Relaxed point defects in HfGeTe4 (Cmc21)

Each is one defect in a periodic cell, named by the atoms that it adds and removes. Nearby atoms may have rearranged, and its site needn't be the most stable one. Unless it was free, the lattice is the bulk crystal's, which may come from another functional.

One Hf vacancy (Ge8Hf7Te32, charge -2), relaxed in r2SCAN+rVV10:
47
Lattice="5.9941 8.0771 0 3.996 0 11.0281 9.9901 -8.0771 0" pbc="T T T"
Hf 7.993 2.436 0.033
Hf 12.024 2.394 0.094
Te 11.954 -6.255 1.889
Ge 9.94 -3.94 2.03
Ge 13.925 -3.587 2.013
Ge 5.988 -3.735 2.128
Te 9.973 1.603 2.124
Te 5.935 1.687 2.08
Ge 7.979 4.397 2.079
Te 14.001 1.622 2.248
Te 11.897 -1.972 2.541
Te 3.991 -1.946 2.507
Te 6.011 6.176 2.461
Te 7.972 -2.026 2.581
Te 14 -4.443 4.615
Te 7.985 3.639 4.68
Te 11.952 3.6 4.734
Te 10.017 -4.53 4.78
Te 13.907 -0.297 5.094
Te 8.036 7.784 5.073
Te 6.033 -0.363 5.178
Te 9.951 -0.383 5.241
Hf 11.993 -2.488 5.529
Hf 15.969 -2.39 5.478
Hf 9.969 5.646 5.537
Hf 8.043 -2.545 5.555
Ge 6.035 3.734 7.524
Te 6.027 -1.664 7.614
Te 13.999 -1.701 7.577
Ge 10.043 3.729 7.592
Te 7.882 6.43 7.608
Ge 12.039 -4.422 7.715
Te 10.082 -1.758 7.68
Ge 14.058 3.629 7.652
Te 14.126 -6.229 7.828
Te 8.063 1.993 7.974
Te 12.001 1.934 8.059
Te 16.025 1.881 8.128
Te 16.25 -3.33 9.989
Te 14.011 4.398 10.25
Te 10.105 4.471 10.199
Te 12.033 -3.687 10.266
Te 5.64 0.807 10.402
Te 9.868 0.319 10.731
Te 13.915 0.261 10.746
Te 17.868 0.241 10.915
Hf 7.969 2.565 10.945

One Hf vacancy (Ge8Hf7Te32, charge -4), relaxed in r2SCAN+rVV10:
47
Lattice="5.9941 8.0771 0 3.996 0 11.0281 9.9901 -8.0771 0" pbc="T T T"
Hf 3.988 2.472 0.01
Hf 8.039 2.457 0.023
Hf 12.047 2.465 0.044
Ge 9.936 -3.971 1.899
Ge 13.93 -3.646 2.047
Ge 5.985 -3.671 2.086
Te 10.029 1.649 2.096
Te 2.051 1.734 2.11
Te 6.025 1.701 2.096
Ge 7.98 4.419 2.073
Te 14.019 1.719 2.19
Te 7.963 -1.98 2.526
Te 11.926 -1.972 2.496
Te 3.975 -1.919 2.52
Te 5.986 6.159 2.488
Te 13.99 -4.456 4.632
Te 9.971 -4.475 4.701
Te 7.966 3.628 4.681
Te 11.93 3.622 4.697
Te 13.888 -0.321 5.062
Te 7.996 7.761 5.109
Te 5.977 -0.365 5.179
Te 9.91 -0.361 5.193
Hf 7.991 -2.493 5.528
Hf 11.968 -2.472 5.507
Hf 15.947 -2.418 5.516
Hf 9.934 5.637 5.552
Ge 12.055 -4.425 7.586
Te 5.978 -1.653 7.626
Te 13.982 -1.695 7.576
Ge 5.93 3.674 7.599
Ge 9.967 3.697 7.602
Ge 14.031 3.683 7.612
Te 7.871 6.394 7.633
Te 10.088 -1.729 7.664
Te 13.988 -6.181 7.931
Te 7.991 1.945 8.031
Te 15.998 1.936 8.049
Te 11.993 1.959 8.03
Te 11.876 -3.508 10.107
Te 16.189 -3.483 10.099
Te 10.078 4.43 10.205
Te 13.987 4.44 10.217
Te 10.047 0.328 10.736
Te 14.017 0.318 10.7
Te 6.098 0.335 10.77
Te 17.982 0.395 10.835

One Hf vacancy (Ge8Hf7Te32, charge -1, atomic moments summing to 0.6 μB), loosely relaxed in r2SCAN+rVV10:
47
Lattice="5.9941 8.0771 0 3.996 0 11.0281 9.9901 -8.0771 0" pbc="T T T"
Hf 8.006 2.444 0.034
Hf 12.031 2.447 0.076
Te 11.955 -6.282 1.889
Ge 13.937 -3.622 2.022
Ge 9.904 -3.96 2.079
Ge 5.966 -3.697 2.128
Te 9.985 1.63 2.133
Te 5.947 1.674 2.07
Ge 7.975 4.408 2.08
Te 13.97 1.637 2.202
Te 11.871 -2.022 2.516
Te 3.977 -1.919 2.506
Te 5.995 6.174 2.461
Te 7.971 -2.009 2.59
Te 14.009 -4.458 4.632
Te 7.991 3.638 4.675
Te 11.958 3.608 4.727
Te 10.006 -4.547 4.797
Te 13.92 -0.317 5.136
Te 8.032 7.788 5.077
Te 6.032 -0.354 5.177
Te 9.968 -0.386 5.244
Hf 11.983 -2.523 5.531
Hf 15.983 -2.399 5.477
Hf 9.972 5.65 5.533
Hf 8.035 -2.538 5.559
Ge 6.061 3.746 7.524
Te 6.02 -1.661 7.61
Te 13.989 -1.686 7.577
Ge 10.044 3.727 7.591
Te 7.892 6.44 7.601
Ge 12.045 -4.436 7.711
Te 10.066 -1.751 7.673
Ge 14.041 3.637 7.653
Te 14.139 -6.219 7.787
Te 8.058 1.989 7.97
Te 11.999 1.931 8.065
Te 16.015 1.888 8.113
Te 16.239 -3.331 10.001
Te 14.008 4.422 10.244
Te 10.096 4.464 10.2
Te 12.084 -3.71 10.273
Te 5.596 0.811 10.388
Te 9.89 0.306 10.725
Te 13.966 0.266 10.78
Te 17.877 0.232 10.923
Hf 7.972 2.551 10.935

One Hf vacancy (Ge8Hf7Te32, charge -3, atomic moments summing to 0.6 μB), loosely relaxed in r2SCAN+rVV10:
47
Lattice="5.9941 8.0771 0 3.996 0 11.0281 9.9901 -8.0771 0" pbc="T T T"
Hf 8.004 2.446 0.029
Hf 12.038 2.402 0.076
Ge 9.974 -3.982 1.976
Ge 13.936 -3.585 2.021
Te 2.105 1.771 2.046
Ge 6.008 -3.734 2.113
Te 9.998 1.608 2.113
Te 6 1.709 2.09
Ge 7.99 4.403 2.075
Te 14.029 1.628 2.219
Te 4.01 -1.953 2.501
Te 11.901 -1.973 2.535
Te 6.031 6.184 2.462
Te 7.989 -2.034 2.551
Te 14.007 -4.415 4.601
Te 7.98 3.636 4.678
Te 11.948 3.59 4.721
Te 10.001 -4.515 4.755
Te 13.903 -0.295 5.082
Te 8.04 7.767 5.087
Te 6.029 -0.385 5.162
Te 9.938 -0.378 5.238
Hf 11.978 -2.484 5.522
Hf 15.972 -2.383 5.488
Hf 9.969 5.634 5.535
Hf 8.022 -2.537 5.551
Ge 5.993 3.728 7.543
Te 6.009 -1.669 7.615
Te 13.989 -1.692 7.571
Ge 14.044 3.637 7.64
Ge 10.01 3.716 7.597
Te 7.886 6.419 7.616
Ge 12.042 -4.427 7.666
Te 10.074 -1.754 7.681
Te 14.075 -6.207 7.792
Te 8.02 1.987 8.006
Te 11.987 1.938 8.055
Te 16.014 1.89 8.101
Te 16.213 -3.354 10.019
Te 11.989 -3.65 10.213
Te 14.003 4.4 10.241
Te 10.092 4.466 10.197
Te 5.639 0.82 10.547
Te 9.874 0.328 10.747
Te 13.914 0.275 10.729
Te 17.847 0.228 10.902
Hf 7.972 2.558 10.99

One Ge vacancy (Ge7Hf8Te32, charge +2), loosely relaxed in r2SCAN+rVV10:
47
Lattice="5.9941 8.0771 0 3.996 0 11.0281 9.9901 -8.0771 0" pbc="T T T"
Hf 8.055 2.469 0.008
Hf 12.061 2.507 0.024
Te 1.98 1.628 1.964
Te 14.137 1.748 2.016
Ge 6.088 -3.648 2.123
Te 6.046 1.664 2.072
Te 10.083 1.706 2.116
Ge 3.974 4.212 2.119
Ge 7.974 4.394 2.072
Te 3.99 -1.917 2.503
Te 5.875 6.12 2.483
Te 11.293 -2.678 2.723
Te 7.986 -1.806 2.668
Te 13.922 -4.471 4.734
Te 10.037 -4.362 4.672
Te 7.933 3.621 4.661
Te 11.993 3.622 4.706
Te 5.964 -0.324 5.122
Te 13.915 -0.302 5.079
Te 7.957 7.777 5.118
Te 9.974 -0.26 5.289
Hf 15.925 -2.418 5.483
Hf 9.954 5.626 5.494
Hf 7.971 -2.412 5.558
Hf 11.945 -2.391 5.655
Te 5.923 -1.61 7.593
Te 13.997 -1.548 7.577
Ge 5.993 3.718 7.567
Ge 9.995 3.711 7.578
Ge 14.01 3.728 7.615
Te 7.954 6.454 7.553
Ge 12.032 -4.34 7.671
Te 9.927 -1.605 7.701
Te 13.989 -6.161 7.928
Te 7.987 1.967 7.982
Te 12.02 1.988 8.042
Te 16.02 1.995 8.027
Te 16.042 -3.632 10.2
Te 10.053 4.446 10.188
Te 14.083 4.494 10.207
Te 12.171 -3.586 10.277
Te 6.106 0.202 10.626
Te 10.078 0.311 10.684
Te 18.014 0.268 10.709
Hf 14.05 -5.731 10.845
Te 14.094 0.329 10.76
Hf 8.004 2.403 10.966

One Ge vacancy (Ge7Hf8Te32, charge -2), loosely relaxed in r2SCAN+rVV10:
47
Lattice="5.9941 8.0771 0 3.996 0 11.0281 9.9901 -8.0771 0" pbc="T T T"
Hf 8.013 2.446 0.031
Hf 4.003 2.489 0
Hf 12.026 2.491 0.073
Te 11.908 -6.263 2.026
Te 14.21 1.927 2.029
Ge 6.002 -3.622 2.12
Ge 13.935 -3.639 2.086
Te 10.049 1.648 2.129
Te 5.945 1.729 2.056
Ge 7.978 4.358 2.088
Te 3.925 -1.951 2.487
Te 6.009 6.107 2.464
Te 7.877 -1.828 2.601
Te 12.054 -1.829 2.604
Te 9.966 -4.471 4.701
Te 13.989 -4.517 4.661
Te 7.961 3.636 4.716
Te 11.949 3.576 4.693
Te 13.75 -0.54 4.812
Te 6.134 -0.539 4.956
Te 7.935 7.767 5.167
Te 9.957 -0.374 5.252
Hf 15.889 -2.443 5.497
Hf 9.997 5.621 5.523
Hf 8.019 -2.536 5.575
Hf 11.939 -2.532 5.581
Ge 11.99 -4.397 7.649
Te 5.941 -1.651 7.642
Te 14.016 -1.645 7.604
Ge 5.965 3.715 7.597
Ge 10.012 3.711 7.597
Ge 14.009 3.668 7.632
Te 7.96 6.43 7.579
Te 9.974 -1.693 7.676
Te 13.989 -6.18 7.947
Te 11.99 1.944 8.046
Te 7.987 1.963 8.029
Te 15.995 1.942 8.1
Te 16.001 -3.587 10.205
Te 10.028 4.448 10.193
Te 14.037 4.443 10.237
Te 12.079 -3.616 10.253
Te 6.081 0.281 10.704
Te 10.026 0.306 10.729
Te 14.03 0.3 10.745
Te 17.988 0.317 10.788
Hf 14.042 -5.661 10.851

One Ge vacancy (Ge7Hf8Te32, charge -4), loosely relaxed in r2SCAN+rVV10:
47
Lattice="5.9941 8.0771 0 3.996 0 11.0281 9.9901 -8.0771 0" pbc="T T T"
Hf 8.137 2.373 0.095
Hf 11.922 2.404 0.132
Te 11.923 -6.232 2.01
Te 14.231 1.915 2.031
Ge 13.928 -3.632 2.053
Te 5.96 1.725 2.074
Ge 8.016 4.337 2.108
Ge 5.988 -3.633 2.157
Te 10.067 1.911 2.308
Te 6 6.107 2.448
Te 3.935 -1.944 2.519
Te 7.892 -1.772 2.649
Te 12.008 -1.838 2.583
Te 13.97 -4.537 4.618
Te 9.937 -4.48 4.741
Te 7.966 3.67 4.729
Te 13.721 -0.528 4.751
Te 11.969 3.637 4.759
Te 6.135 -0.503 4.995
Te 9.953 -0.366 5.198
Te 7.893 7.801 5.151
Hf 15.858 -2.455 5.458
Hf 8.043 -2.496 5.615
Hf 11.953 -2.532 5.568
Hf 9.983 5.649 5.553
Te 14.021 -1.797 7.537
Ge 11.961 -4.402 7.636
Ge 5.96 3.691 7.563
Ge 10.034 3.708 7.597
Te 7.934 6.436 7.561
Te 10.028 -1.66 7.691
Te 5.936 -1.633 7.69
Ge 14.009 3.689 7.664
Te 13.976 -6.182 7.919
Te 8.011 1.957 8.016
Te 12.012 1.939 8.067
Te 15.962 1.929 8.124
Te 16.007 -3.618 10.181
Te 10.064 4.39 10.211
Te 12.044 -3.68 10.272
Te 14.054 4.465 10.267
Te 14.012 0.345 10.385
Te 6.068 0.255 10.665
Hf 14.048 -5.691 10.828
Te 10.034 0.278 10.76
Te 17.972 0.288 10.81
Hf 8.018 2.46 11.012

One Ge vacancy (Ge7Hf8Te32, charge +1, atomic moments summing to 0.6 μB), loosely relaxed in r2SCAN+rVV10:
47
Lattice="5.9941 8.0771 0 3.996 0 11.0281 9.9901 -8.0771 0" pbc="T T T"
Hf 8.044 2.476 0.018
Hf 12.04 2.511 0.026
Te 1.964 1.622 1.976
Te 14.119 1.785 2.027
Ge 13.89 -3.859 2.15
Ge 6.02 -3.621 2.1
Te 6.025 1.666 2.072
Te 10.065 1.699 2.118
Ge 7.937 4.405 2.078
Te 3.938 -1.916 2.499
Te 5.846 6.106 2.496
Te 7.885 -1.791 2.604
Te 11.393 -2.603 2.687
Te 10.072 -4.307 4.557
Te 7.967 3.626 4.674
Te 12.007 3.635 4.691
Te 13.969 -4.501 4.76
Te 5.984 -0.334 5.125
Te 13.949 -0.314 5.117
Te 7.962 7.761 5.138
Te 10.01 -0.287 5.233
Hf 7.981 -2.4 5.524
Hf 15.943 -2.445 5.507
Hf 9.963 5.626 5.509
Hf 11.997 -2.416 5.648
Te 5.946 -1.617 7.596
Te 14.016 -1.574 7.603
Ge 6.004 3.69 7.579
Ge 10.004 3.709 7.586
Ge 14.013 3.737 7.594
Te 7.963 6.444 7.573
Ge 12.037 -4.356 7.665
Te 9.958 -1.615 7.659
Te 13.996 -6.17 7.954
Te 8.002 1.957 7.998
Te 12.025 1.992 8.04
Te 16.017 2 8.025
Te 16.036 -3.648 10.207
Te 10.039 4.445 10.198
Te 14.067 4.493 10.193
Te 12.147 -3.599 10.273
Te 6.101 0.212 10.63
Te 10.08 0.307 10.693
Te 17.996 0.28 10.737
Te 14.075 0.327 10.761
Hf 14.05 -5.716 10.865
Hf 8.019 2.408 10.994

One Ge vacancy (Ge7Hf8Te32, charge -1, atomic moments summing to 0.6 μB), loosely relaxed in r2SCAN+rVV10:
47
Lattice="5.9941 8.0771 0 3.996 0 11.0281 9.9901 -8.0771 0" pbc="T T T"
Hf 8.037 2.447 0.034
Hf 4.022 2.488 0.02
Hf 12.022 2.472 0.049
Te 11.914 -6.262 2.03
Te 14.188 1.872 2.022
Ge 6.05 -3.659 2.107
Ge 13.928 -3.635 2.086
Te 10.062 1.64 2.113
Te 5.994 1.677 2.099
Ge 8.002 4.376 2.094
Te 3.979 -1.93 2.51
Te 6.009 6.13 2.479
Te 8.051 -2.01 2.57
Te 12.018 -1.865 2.586
Te 9.943 -4.475 4.71
Te 13.967 -4.502 4.654
Te 7.956 3.621 4.702
Te 11.939 3.599 4.703
Te 13.808 -0.474 4.932
Te 5.986 -0.37 5.166
Te 9.945 -0.34 5.23
Te 7.914 7.763 5.16
Hf 7.99 -2.503 5.508
Hf 11.904 -2.535 5.527
Hf 15.906 -2.452 5.499
Hf 9.956 5.623 5.531
Ge 11.969 -4.409 7.609
Te 9.948 -1.687 7.638
Te 5.957 -1.645 7.626
Te 13.967 -1.637 7.567
Ge 5.968 3.706 7.599
Ge 10.003 3.694 7.603
Ge 14.01 3.68 7.595
Te 7.942 6.438 7.586
Te 13.987 -6.173 7.948
Te 11.992 1.947 8.045
Te 15.98 1.94 8.074
Te 7.991 1.969 8.05
Te 12.074 -3.621 10.219
Te 16.008 -3.589 10.208
Te 14.047 4.447 10.222
Te 10.058 4.454 10.204
Te 6.081 0.299 10.721
Te 10.035 0.31 10.738
Te 14.031 0.292 10.734
Te 17.992 0.296 10.769
Hf 14.026 -5.658 10.853

One Ge vacancy (Ge7Hf8Te32, charge -3, atomic moments summing to 0.6 μB), loosely relaxed in r2SCAN+rVV10:
47
Lattice="5.9941 8.0771 0 3.996 0 11.0281 9.9901 -8.0771 0" pbc="T T T"
Hf 8.083 2.41 0.067
Hf 11.963 2.447 0.112
Te 11.921 -6.262 2.011
Te 14.224 1.927 2.029
Ge 5.997 -3.63 2.143
Ge 13.938 -3.64 2.07
Te 5.957 1.721 2.064
Ge 7.998 4.344 2.1
Te 10.043 1.786 2.227
Te 3.929 -1.952 2.506
Te 6.006 6.105 2.453
Te 7.885 -1.809 2.615
Te 12.041 -1.825 2.593
Te 13.977 -4.531 4.639
Te 9.951 -4.477 4.718
Te 11.961 3.613 4.731
Te 7.962 3.652 4.721
Te 13.73 -0.54 4.759
Te 6.13 -0.521 4.98
Te 9.961 -0.36 5.239
Te 7.905 7.784 5.166
Hf 15.868 -2.451 5.473
Hf 9.986 5.633 5.54
Hf 8.036 -2.516 5.589
Hf 11.949 -2.532 5.574
Ge 11.975 -4.396 7.644
Te 14.019 -1.734 7.566
Ge 5.959 3.706 7.58
Ge 10.023 3.708 7.6
Ge 14.01 3.683 7.648
Te 7.942 6.432 7.573
Te 9.999 -1.676 7.682
Te 5.94 -1.629 7.664
Te 13.98 -6.179 7.934
Te 8 1.961 8.025
Te 12.004 1.944 8.057
Te 15.977 1.941 8.118
Te 16.006 -3.608 10.196
Te 10.048 4.418 10.202
Te 14.047 4.466 10.25
Te 12.057 -3.656 10.263
Te 14.022 0.329 10.556
Te 6.074 0.265 10.682
Te 10.036 0.296 10.74
Hf 14.043 -5.676 10.837
Te 17.979 0.305 10.802
Hf 8.014 2.472 11.02

One Te vacancy (Ge8Hf8Te31, charge +2), relaxed in r2SCAN+rVV10:
47
Lattice="5.9941 8.0771 0 3.996 0 11.0281 9.9901 -8.0771 0" pbc="T T T"
Hf 10.043 -5.64 0.022
Hf 4.031 2.44 0.018
Hf 8.018 2.456 0.01
Hf 12.031 2.481 0.18
Ge 9.983 -3.707 2.071
Ge 13.979 -3.682 2.057
Ge 5.98 -3.646 2.139
Te 10.01 1.636 2.098
Te 14.069 1.62 2.121
Te 2.057 1.67 2.1
Te 6.039 1.657 2.103
Ge 7.981 4.393 2.064
Te 7.989 -1.927 2.448
Te 11.971 -1.946 2.449
Te 3.972 -1.925 2.498
Te 5.985 6.129 2.492
Te 9.946 -4.507 4.686
Te 13.957 -4.467 4.675
Te 7.977 3.592 4.667
Te 11.959 3.631 4.705
Te 9.975 -0.275 5.107
Te 5.977 -0.357 5.199
Te 13.945 -0.372 5.231
Te 7.947 7.769 5.18
Hf 11.903 -2.464 5.426
Hf 8.011 -2.426 5.43
Hf 15.972 -2.483 5.502
Hf 9.92 5.623 5.512
Te 9.954 -1.622 7.525
Ge 13.674 3.927 7.541
Ge 12.268 -4.191 7.563
Te 5.919 -1.695 7.648
Ge 6.054 3.666 7.577
Ge 9.914 3.686 7.591
Te 7.935 6.438 7.609
Te 13.969 -1.742 7.652
Te 13.988 -6.124 8.03
Te 12.001 1.973 8.022
Te 7.992 1.893 8.054
Te 14.132 4.386 10.146
Te 11.999 -3.692 10.19
Te 16.035 -3.643 10.176
Te 10.058 4.452 10.182
Te 6.034 0.279 10.749
Te 10.043 0.294 10.735
Te 17.975 0.342 10.687
Te 14.068 0.352 10.676

One Te vacancy (Ge8Hf8Te31, charge -2), loosely relaxed in r2SCAN+rVV10:
47
Lattice="5.9941 8.0771 0 3.996 0 11.0281 9.9901 -8.0771 0" pbc="T T T"
Hf 10.019 -5.622 0.02
Hf 4.152 2.329 0.049
Hf 7.917 2.337 0.041
Hf 11.997 2.478 0.028
Ge 9.974 -3.688 2.072
Ge 5.962 -3.638 2.127
Te 2.039 1.625 2.109
Te 10.035 1.616 2.106
Te 14.03 1.693 2.105
Ge 7.939 4.329 2.114
Te 6.053 1.867 2.231
Ge 4.032 4.322 2.152
Te 3.981 -1.906 2.534
Te 8.018 -1.896 2.532
Te 5.974 6.118 2.537
Te 11.928 -1.928 2.56
Te 9.95 -4.54 4.639
Te 14.031 -4.534 4.742
Te 11.898 3.541 4.704
Te 7.977 3.663 4.748
Te 6.046 -0.319 5.134
Te 13.844 -0.307 5.173
Te 7.952 7.795 5.232
Hf 7.881 -2.552 5.458
Hf 12.041 -2.565 5.459
Hf 9.968 5.654 5.541
Hf 15.941 -2.441 5.552
Te 9.963 -1.36 6.872
Ge 11.968 -4.374 7.608
Te 5.984 -1.66 7.596
Te 13.954 -1.672 7.588
Ge 6.017 3.673 7.603
Ge 9.986 3.686 7.608
Ge 13.988 3.732 7.615
Te 7.962 6.421 7.634
Te 8.008 1.909 8.044
Te 11.989 1.956 8.031
Te 13.981 -6.119 8.059
Te 15.967 1.975 8.052
Te 16.096 -3.699 10.229
Te 12.022 -3.61 10.208
Te 10.04 4.449 10.217
Te 13.966 4.406 10.236
Te 10.01 0.275 10.28
Te 6.022 0.272 10.741
Te 14.023 0.276 10.733
Te 17.995 0.322 10.71

One Te vacancy (Ge8Hf8Te31, charge -4), relaxed in r2SCAN+rVV10:
47
Lattice="5.9941 8.0771 0 3.996 0 11.0281 9.9901 -8.0771 0" pbc="T T T"
Hf 10.014 -5.83 0.141
Hf 3.873 2.329 0.064
Hf 12.164 2.385 0.073
Ge 6.019 -3.667 2.113
Te 6.025 1.621 2.054
Te 10.058 1.635 2.111
Ge 7.948 4.414 2.056
Ge 9.966 -3.786 2.154
Ge 13.887 -3.728 2.17
Te 11.997 -6.171 2.303
Te 14.047 1.939 2.287
Te 3.943 -1.915 2.492
Te 5.963 6.168 2.5
Te 8.019 -1.901 2.583
Te 11.949 -1.901 2.621
Te 7.951 3.595 4.655
Te 11.87 3.559 4.669
Te 14.055 -4.502 4.766
Te 9.992 -4.415 4.758
Te 13.884 -0.314 5.115
Te 7.945 7.814 5.141
Te 6.001 -0.288 5.177
Hf 7.832 -2.544 5.476
Hf 12.093 -2.514 5.546
Hf 16.009 -2.428 5.525
Hf 9.926 5.614 5.471
Te 9.93 -1.284 6.935
Te 5.915 -1.799 7.507
Te 8.004 6.307 7.534
Te 14.032 -1.624 7.622
Ge 9.947 3.643 7.55
Ge 5.969 3.679 7.62
Ge 14.037 3.706 7.607
Ge 12.009 -4.369 7.655
Te 12.017 1.967 8.018
Te 13.969 -6.161 8.11
Te 7.955 1.907 8.05
Te 16.014 1.952 8.064
Te 16.009 -3.665 10.244
Te 9.984 4.356 10.198
Te 14.071 4.403 10.223
Te 12.106 -3.652 10.257
Te 6.021 0.275 10.366
Te 17.993 0.285 10.403
Te 10.019 0.284 10.659
Te 14.034 0.302 10.728
Hf 12.031 2.449 11.025

One Te vacancy (Ge8Hf8Te31, charge +1, atomic moments summing to 0.5 μB), loosely relaxed in r2SCAN+rVV10:
47
Lattice="5.9941 8.0771 0 3.996 0 11.0281 9.9901 -8.0771 0" pbc="T T T"
Hf 10.039 -5.619 0.016
Hf 4.033 2.444 0.018
Hf 8.036 2.455 0
Hf 12.06 2.528 0.117
Ge 9.997 -3.695 2.081
Ge 13.978 -3.692 2.077
Ge 5.993 -3.649 2.123
Te 10.037 1.632 2.054
Te 2.052 1.658 2.099
Te 6.045 1.658 2.095
Te 14.064 1.671 2.108
Ge 7.99 4.382 2.074
Te 3.974 -1.929 2.501
Te 8.002 -1.924 2.465
Te 11.986 -1.94 2.482
Te 5.988 6.12 2.494
Te 9.96 -4.49 4.695
Te 13.95 -4.488 4.686
Te 7.977 3.598 4.678
Te 11.965 3.63 4.697
Te 9.988 -0.296 5.132
Te 5.971 -0.339 5.182
Te 13.987 -0.332 5.2
Te 7.953 7.77 5.201
Hf 11.955 -2.458 5.483
Hf 15.94 -2.479 5.516
Hf 8.004 -2.433 5.458
Hf 9.926 5.626 5.516
Ge 11.99 -4.383 7.598
Te 13.891 -1.779 7.595
Te 5.943 -1.692 7.611
Te 9.948 -1.627 7.552
Ge 5.993 3.665 7.587
Ge 9.935 3.691 7.59
Ge 13.795 3.85 7.563
Te 7.912 6.426 7.616
Te 13.953 -6.136 8.043
Te 7.985 1.913 8.049
Te 12.015 1.962 8.016
Te 14.112 4.436 10.15
Te 12.029 -3.636 10.205
Te 16.046 -3.635 10.187
Te 10.064 4.447 10.186
Te 14.108 0.385 10.603
Te 6.033 0.294 10.733
Te 10.057 0.296 10.726
Te 17.981 0.364 10.688

One Te vacancy (Ge8Hf8Te31, charge -1, atomic moments summing to 0.6 μB), relaxed in r2SCAN+rVV10:
47
Lattice="5.9941 8.0771 0 3.996 0 11.0281 9.9901 -8.0771 0" pbc="T T T"
Hf 10.014 -5.621 0.017
Hf 4.092 2.396 0.034
Hf 7.968 2.399 0.03
Hf 12.001 2.479 0.029
Ge 5.971 -3.651 2.131
Ge 9.97 -3.7 2.072
Te 2.028 1.636 2.101
Te 10.034 1.627 2.103
Te 6.036 1.742 2.144
Te 14.023 1.662 2.102
Ge 4.007 4.348 2.145
Ge 7.964 4.345 2.11
Te 3.972 -1.92 2.526
Te 8.023 -1.901 2.539
Te 5.976 6.117 2.534
Te 11.929 -1.933 2.555
Te 9.956 -4.542 4.644
Te 14.032 -4.542 4.727
Te 11.903 3.546 4.71
Te 7.975 3.637 4.73
Te 6.055 -0.322 5.162
Te 13.853 -0.323 5.186
Te 7.953 7.783 5.21
Hf 7.894 -2.555 5.457
Hf 12.036 -2.571 5.464
Hf 15.951 -2.452 5.542
Hf 9.956 5.642 5.531
Te 9.961 -1.361 6.916
Ge 11.966 -4.378 7.611
Te 5.968 -1.677 7.585
Te 13.952 -1.685 7.59
Ge 6.008 3.677 7.606
Ge 9.984 3.687 7.607
Ge 14.002 3.728 7.616
Te 7.959 6.423 7.619
Te 8.002 1.921 8.04
Te 11.995 1.965 8.035
Te 13.98 -6.123 8.056
Te 15.97 1.964 8.058
Te 16.065 -3.663 10.215
Te 12.027 -3.612 10.208
Te 13.996 4.437 10.222
Te 10.038 4.465 10.213
Te 10.021 0.297 10.45
Te 6.029 0.29 10.732
Te 14.021 0.297 10.728
Te 18.002 0.31 10.724

One interstitial Hf atom (Ge8Hf9Te32, charge +2), loosely relaxed in r2SCAN+rVV10:
49
Lattice="5.9941 8.0771 0 3.996 0 11.0281 9.9901 -8.0771 0" pbc="T T T"
Hf 10.017 -5.664 0.008
Hf 8.015 2.4 0.011
Hf 4.029 2.427 0.073
Ge 5.98 -3.672 1.939
Te 10.039 1.503 1.926
Ge 9.983 -3.69 2.025
Ge 8.025 4.374 2.019
Ge 13.953 -3.715 2.124
Te 2.03 1.629 2.113
Te 6.022 1.602 2.109
Te 14.018 1.643 2.072
Te 7.973 -1.952 2.458
Te 3.982 -1.95 2.477
Te 11.978 -1.942 2.456
Te 5.997 6.09 2.549
Te 9.96 -4.445 4.643
Te 12.012 3.682 4.637
Te 13.948 -4.477 4.712
Te 7.928 3.636 4.666
Te 9.996 -0.235 4.915
Te 5.976 -0.287 5.176
Te 13.956 -0.31 5.162
Te 7.964 7.759 5.172
Hf 8.044 -2.4 5.517
Hf 11.94 -2.443 5.494
Hf 15.901 -2.448 5.549
Hf 9.97 5.701 5.486
Hf 10.008 2.22 5.984
Ge 11.983 -4.403 7.555
Ge 8.123 -4.347 7.562
Te 9.963 -2.02 7.642
Te 13.901 -1.672 7.579
Te 6.053 -1.623 7.611
Ge 5.922 3.673 7.605
Te 7.891 6.438 7.615
Ge 10.027 4.146 7.855
Te 14.005 -6.181 8.048
Te 16.012 1.927 7.983
Te 11.926 1.994 8.035
Te 8.02 1.993 8.055
Te 12.069 -3.67 10.173
Te 16.066 -3.662 10.198
Te 13.973 4.392 10.171
Te 10.023 4.529 10.401
Te 14.02 0.291 10.48
Te 18.017 0.247 10.727
Te 6.04 0.28 10.738
Te 10.031 0.27 10.715
Hf 16.021 2.407 10.962

One interstitial Hf atom (Ge8Hf9Te32, charge +4), loosely relaxed in r2SCAN+rVV10:
49
Lattice="5.9941 8.0771 0 3.996 0 11.0281 9.9901 -8.0771 0" pbc="T T T"
Hf 10.013 -5.631 0.006
Hf 8.019 2.459 0.035
Hf 4.036 2.457 0.076
Ge 5.971 -3.621 1.876
Ge 9.993 -3.683 2.031
Te 10.054 1.667 2.028
Ge 8.011 4.463 2.003
Ge 13.981 -3.702 2.125
Te 2.032 1.644 2.106
Te 6.057 1.633 2.105
Te 14.021 1.673 2.075
Te 7.962 -1.955 2.452
Te 3.988 -1.893 2.456
Te 12.005 -1.948 2.461
Te 5.986 6.147 2.551
Te 9.96 -4.426 4.649
Te 11.977 3.651 4.618
Te 14.007 -4.501 4.71
Te 7.928 3.673 4.669
Te 9.984 -0.368 4.928
Te 5.983 -0.269 5.143
Te 13.937 -0.29 5.184
Te 7.969 7.795 5.158
Hf 7.952 -2.454 5.474
Hf 12.036 -2.51 5.464
Hf 9.969 5.748 5.46
Hf 15.904 -2.392 5.557
Hf 9.968 2.264 6.004
Te 9.977 -1.634 7.471
Ge 14.075 3.698 7.536
Ge 11.994 -4.424 7.561
Te 6.032 -1.602 7.587
Te 13.901 -1.646 7.618
Ge 5.887 3.758 7.622
Te 7.904 6.479 7.619
Ge 9.97 4.226 7.854
Te 13.996 -6.144 8.037
Te 15.991 1.916 7.992
Te 11.958 2.055 8.032
Te 8.024 2.07 8.063
Te 14.039 4.44 10.149
Te 12.05 -3.623 10.162
Te 16.07 -3.627 10.214
Te 10.037 4.577 10.405
Te 6.044 0.31 10.728
Te 10.035 0.317 10.722
Te 14.004 0.278 10.672
Te 18.027 0.271 10.73
Hf 16.04 2.418 10.976
